Relaxed point defects in MgCd2Te2S (Imm2)

Each is one defect in a periodic cell, named by the atoms that it adds and removes. Nearby atoms may have rearranged, and its site needn't be the most stable one. Unless it was free, the lattice is the bulk crystal's, which may come from another functional.

Cd in place of one Te atom (Cd17Mg8S8Te15, charge +3, atomic moments summing to 0.5 μB), relaxed in r2SCAN+rVV10:
48
Lattice="0 -8.8379 6.177 0 8.8379 6.177 -13.3267 0 0" pbc="T T T"
Cd -11.166 -2.467 2.526
Cd -11.17 2.466 2.534
Cd -2.188 -2.314 2.752
Cd -2.183 2.317 2.75
Mg -6.641 -2.233 3.226
Cd -12.813 -0.004 3.199
Mg -6.643 2.23 3.228
S -6.653 -4.444 4.303
S -6.629 -0.002 4.335
S -6.648 4.442 4.302
Te -11.186 -4.35 4.53
Te -2.16 -4.435 4.516
Te -2.052 0 4.478
Te -11.185 4.354 4.532
Te -2.156 4.432 4.518
Cd -4.643 -4.472 5.845
Cd -8.669 -4.449 5.817
Cd -8.664 4.468 5.812
Cd -4.64 4.469 5.844
Cd -4.674 0.001 5.963
Mg -0.038 -4.425 6.258
Cd -8.228 0.007 6.259
Mg -0.036 4.417 6.262
Mg -0.378 -0.005 6.694
S -0.044 -6.728 7.433
S -13.291 -2.253 7.444
S -13.293 2.243 7.446
S -0.048 6.721 7.435
Te -4.495 -2.258 7.526
Te -4.501 2.256 7.528
Te -8.727 6.685 7.548
Te -8.73 -6.668 7.552
Te -4.574 -6.669 7.557
Te -8.832 -2.289 7.582
Te -8.834 2.306 7.578
Te -4.573 6.667 7.552
Cd -2.065 -2.273 8.929
Cd -2.069 2.27 8.928
Cd -11.267 -2.234 9.001
Cd -11.265 2.238 8.998
Mg -6.634 -2.212 9.323
Mg -6.641 2.211 9.324
S -6.641 0 10.433
Te -2.187 -0.001 10.54
Te -11.141 0.002 10.643
Cd -8.66 0.011 11.949
Cd -4.611 0.002 11.97
Mg -0.046 -0.005 12.225

Cd in place of one Te atom (Cd17Mg8S8Te15, charge -1, atomic moments summing to 0.4 μB), relaxed in r2SCAN+rVV10:
48
Lattice="0 -8.8379 6.177 0 8.8379 6.177 -13.3267 0 0" pbc="T T T"
Cd -11.329 -1.443 2.386
Cd -11.39 1.441 2.353
Cd -2.047 -2.194 2.697
Cd -2.056 2.217 2.681
Mg -6.74 -2.187 3.143
Mg -6.751 2.157 3.153
S -6.715 -4.372 4.342
Te -11.241 -3.949 4.29
Te -11.258 3.947 4.286
S -6.697 4.349 4.336
S -6.641 -0.019 4.35
Te -1.997 0.018 4.448
Te -2.215 -4.331 4.499
Te -2.192 4.358 4.483
Cd -11.147 0.047 4.829
Cd -4.503 0.001 5.745
Cd -8.871 -4.335 5.781
Cd -8.868 4.306 5.753
Cd -4.68 -4.394 5.882
Cd -4.657 4.395 5.871
Cd -8.709 -0.047 5.954
Mg -13.287 -4.312 6.158
Mg -13.284 4.342 6.175
Mg -0.064 8.831 6.175
Mg -0.01 0.039 6.489
S -0.12 -6.564 7.196
S -0.097 6.579 7.233
Te -8.818 6.571 7.432
Te -8.838 -6.603 7.455
S -0.016 -2.232 7.514
S -0.034 2.278 7.548
Te -4.577 -6.634 7.569
Te -4.55 -2.173 7.559
Te -4.55 2.176 7.557
Te -4.555 6.632 7.566
Te -8.814 -2.276 7.698
Te -8.809 2.234 7.658
Cd -2.112 -2.276 8.958
Cd -2.129 2.294 8.99
Cd -11.289 -2.401 9.074
Cd -11.267 2.406 9.06
Mg -6.651 -2.265 9.395
Mg -6.665 2.254 9.379
S -6.639 -0.002 10.449
Te -11.203 0.001 10.616
Te -2.205 -0.002 10.596
Cd -8.687 -0.006 11.969
Cd -4.634 0.002 12.023

Cd in place of one Te atom (Cd17Mg8S8Te15, charge -3, atomic moments summing to 0.4 μB), relaxed in r2SCAN+rVV10:
48
Lattice="0 -8.8379 6.177 0 8.8379 6.177 -13.3267 0 0" pbc="T T T"
Mg -13.243 0.076 0.15
Cd -11.372 -1.451 2.331
Cd -1.993 -2.188 2.711
Cd -1.944 2.219 2.658
Cd -10.909 1.257 3.014
Mg -6.689 -2.148 3.132
Mg -6.678 2.195 3.065
S -6.668 -4.332 4.331
Te -11.244 -4.012 4.305
S -6.473 0.034 4.251
Te -11.202 4.031 4.306
S -6.714 4.382 4.282
Te -2.142 -4.333 4.516
Te -1.976 0.02 4.467
Te -2.228 4.28 4.553
Cd -11.327 -0.787 5.053
Cd -8.926 0.508 5.189
Cd -8.84 -4.22 5.81
Cd -4.463 0.022 5.781
Cd -8.837 4.312 5.818
Cd -4.624 -4.34 5.862
Cd -4.722 4.394 5.872
Mg -13.256 4.304 6.162
Mg -13.243 -4.379 6.262
Mg -0.038 -0.064 6.558
S -0.134 6.547 7.162
S -13.232 -6.553 7.389
Te -8.77 -6.535 7.401
Te -4.47 -6.599 7.527
Te -8.845 -1.977 7.482
S -0.017 2.231 7.527
Te -8.761 6.588 7.452
Te -4.511 6.636 7.548
Te -4.548 -2.155 7.612
Te -8.821 2.166 7.636
Te -4.561 2.199 7.609
S -0.122 -2.325 7.652
Cd -11.213 -2.392 9.014
Cd -2.096 2.295 8.984
Cd -2.159 -2.294 9.133
Cd -11.249 2.352 9.11
Mg -6.792 -2.231 9.3
Mg -6.72 2.268 9.398
S -6.619 0 10.456
Te -11.179 -0.044 10.635
Te -2.101 0.047 10.682
Cd -8.681 0.018 11.987
Cd -4.593 0.013 12.001

Te in place of one Cd atom (Cd31Mg16S16Te33, charge +2), relaxed in r2SCAN+rVV10:
96
Lattice="0 -8.8379 12.3539 0 -8.8379 -12.3539 13.3267 -8.8379 0" pbc="T T T"
Mg 13.297 -17.677 -12.267
Te 8.778 -15.472 -10.954
Te 4.526 -11.027 -10.917
Cd 11.241 -15.456 -9.589
Cd 2.05 -11.106 -9.6
Mg 6.658 -15.482 -9.167
Mg 6.73 -11.087 -9.217
S 6.654 -13.26 -8.025
Te 11.179 -17.676 -7.876
Te 11.154 -13.258 -7.867
Te 2.079 -13.263 -7.84
Te 1.91 -8.837 -7.783
Cd 4.582 -13.335 -6.586
Cd 8.709 -17.675 -6.486
Cd 8.702 -13.274 -6.485
Te 4.515 -8.845 -6.454
Mg 13.257 -22.12 -6.063
Mg 13.257 -13.235 -6.062
Mg 13.111 -17.677 -5.904
S 13.223 -19.914 -4.896
S 13.226 -15.44 -4.896
Te 8.756 -19.883 -4.773
Te 8.757 -15.472 -4.769
Te 4.493 -15.445 -4.764
Te 8.77 -11.047 -4.789
Te 4.347 -11.119 -4.707
Te 4.35 -6.564 -4.716
Cd 2.004 -15.49 -3.416
Cd 11.235 -11.039 -3.404
Cd 11.168 -19.914 -3.342
Cd 11.172 -15.439 -3.341
Cd 1.782 -11.048 -3.232
Cd 1.789 -6.628 -3.235
Mg 6.635 -19.89 -2.985
Mg 6.635 -15.466 -2.983
Mg 6.688 -11.028 -2.975
Mg 6.689 -6.651 -2.977
S 6.616 -13.236 -1.865
S 6.632 -17.679 -1.848
S 6.622 -8.839 -1.847
Te 11.17 -22.132 -1.664
Te 2.119 -17.677 -1.68
Te 11.174 -17.677 -1.675
Te 2.143 -13.302 -1.664
Te 11.172 -13.221 -1.664
Te 11.156 -8.839 -1.682
Te 2.144 -4.372 -1.665
Te 2.132 -8.839 -1.602
Cd 8.684 -22.123 -0.34
Cd 4.59 -17.678 -0.323
Cd 8.694 -17.679 -0.333
Cd 4.612 -13.258 -0.275
Cd 8.685 -13.227 -0.339
Cd 4.626 -8.839 -0.25
Cd 8.695 -8.837 -0.315
Cd 4.611 -4.417 -0.273
Mg 13.308 -22.115 0.106
Mg 13.278 -17.677 0.136
Mg 13.31 -13.239 0.106
S 13.319 -19.904 1.233
S 13.319 -15.449 1.234
S 13.32 -24.324 1.267
Te 8.821 -19.905 1.348
Te 8.816 -15.449 1.344
S 13.321 -11.03 1.267
Te 4.522 -15.488 1.432
Te 4.503 -11.058 1.436
Te 8.78 -11.039 1.401
Te 4.5 -6.62 1.436
Cd 11.261 -15.446 2.747
Cd 11.265 -19.905 2.752
Cd 2.049 -15.407 2.754
Cd 11.243 -11.058 2.767
Cd 2.02 -11.035 2.78
Cd 2.019 -6.641 2.781
Mg 6.727 -15.43 3.135
Mg 6.661 -11.035 3.189
S 6.858 -17.676 4.236
S 6.655 -13.257 4.328
S 6.659 -8.839 4.348
Te 11.25 -17.672 4.431
Te 2.078 -13.25 4.515
Te 11.154 -13.258 4.485
Te 2.148 -8.839 4.507
Cd 8.846 -17.677 5.847
Cd 4.582 -13.179 5.766
Cd 8.703 -13.244 5.868
Cd 4.615 -8.838 5.874
Mg -0.001 -8.839 6.266
S 13.284 -19.873 7.422
S 13.286 -15.481 7.422
Te 8.774 -15.47 7.566
Te 4.492 -11.067 7.589
Cd 2.003 -11.025 8.938
Cd 11.237 -15.478 8.951
S 6.615 -13.281 10.489

One Mg vacancy (Cd32Mg15S16Te32, charge -2), relaxed in r2SCAN+rVV10:
95
Lattice="0 -8.8379 12.3539 0 -8.8379 -12.3539 13.3267 -8.8379 0" pbc="T T T"
Te 8.815 -15.492 -10.994
Te 4.512 -11.019 -10.995
Cd 11.371 -15.439 -9.717
Cd 1.957 -11.073 -9.717
Mg 6.683 -15.464 -9.23
Mg 6.643 -11.05 -9.23
S 6.663 -13.257 -8.053
Te 11.207 -17.677 -7.984
Te 2.12 -8.836 -7.983
Te 11.188 -13.274 -7.884
Te 2.138 -13.238 -7.885
Cd 8.76 -17.675 -6.586
Cd 4.568 -8.837 -6.586
Cd 4.604 -13.283 -6.517
Cd 8.723 -13.23 -6.517
Mg 0 -8.839 -6.189
Mg 0.001 -13.292 -6.095
Mg 0 -4.385 -6.095
S -0.001 -11.039 -4.995
S 0.001 -6.637 -4.995
Te 8.785 -19.872 -4.832
Te 4.494 -15.476 -4.776
Te 8.785 -15.478 -4.832
Te 4.543 -11.034 -4.833
Te 8.834 -11.037 -4.777
Te 4.542 -6.64 -4.832
Cd 11.264 -19.897 -3.467
Cd 11.264 -15.45 -3.47
Cd 2.063 -11.062 -3.471
Cd 2.063 -6.615 -3.468
Cd 2.033 -15.614 -3.319
Cd 11.295 -10.899 -3.319
Mg 6.654 -19.881 -3.034
Mg 6.654 -15.471 -3.035
Mg 6.674 -11.043 -3.035
Mg 6.674 -6.633 -3.034
S 6.648 -17.676 -1.873
S 6.664 -13.257 -1.878
S 6.679 -8.838 -1.873
Te 11.185 -22.091 -1.751
Te 2.142 -4.422 -1.75
Te 11.168 -17.672 -1.748
Te 2.142 -13.252 -1.749
Te 11.185 -13.261 -1.749
Te 2.158 -8.84 -1.749
Te 1.904 -17.676 -1.5
Te 11.424 -8.836 -1.499
Cd 4.472 -17.673 -0.461
Cd 8.854 -8.838 -0.461
Cd 8.735 -22.119 -0.346
Cd 8.697 -17.677 -0.347
Cd 4.593 -13.278 -0.346
Cd 8.734 -13.234 -0.346
Cd 4.63 -8.836 -0.347
Cd 4.593 -4.393 -0.346
Mg 0 -8.839 0.019
Mg 0 -13.168 0.066
Mg 0.001 -4.511 0.066
S 0.001 -15.295 1.136
S 0 -2.384 1.137
S 0 -10.979 1.233
S 0 -6.7 1.233
Te 8.815 -19.89 1.369
Te 4.512 -15.489 1.36
Te 8.814 -15.462 1.368
Te 4.514 -11.049 1.369
Te 8.815 -11.023 1.36
Te 4.512 -6.622 1.368
Cd 1.958 -15.438 2.638
Cd 11.369 -11.075 2.637
Cd 11.277 -19.894 2.767
Cd 11.277 -15.459 2.766
Cd 2.05 -11.053 2.766
Cd 2.05 -6.618 2.767
Mg 6.644 -15.465 3.125
Mg 6.684 -11.05 3.125
S 6.67 -17.677 4.286
S 6.664 -13.257 4.3
S 6.657 -8.838 4.287
Te 11.185 -17.677 4.481
Te 2.138 -13.272 4.469
Te 11.189 -13.24 4.469
Te 2.143 -8.835 4.481
Cd 8.703 -17.675 5.848
Cd 8.724 -13.283 5.836
Cd 4.604 -13.23 5.835
Cd 4.625 -8.838 5.848
Mg 0.001 -8.839 6.28
S 0 -11.035 7.431
S 0.002 -6.642 7.431
Te 8.834 -15.476 7.579
Te 4.493 -11.037 7.579
Cd 11.295 -15.614 9.032
Cd 2.033 -10.899 9.033
S 6.664 -13.257 10.476
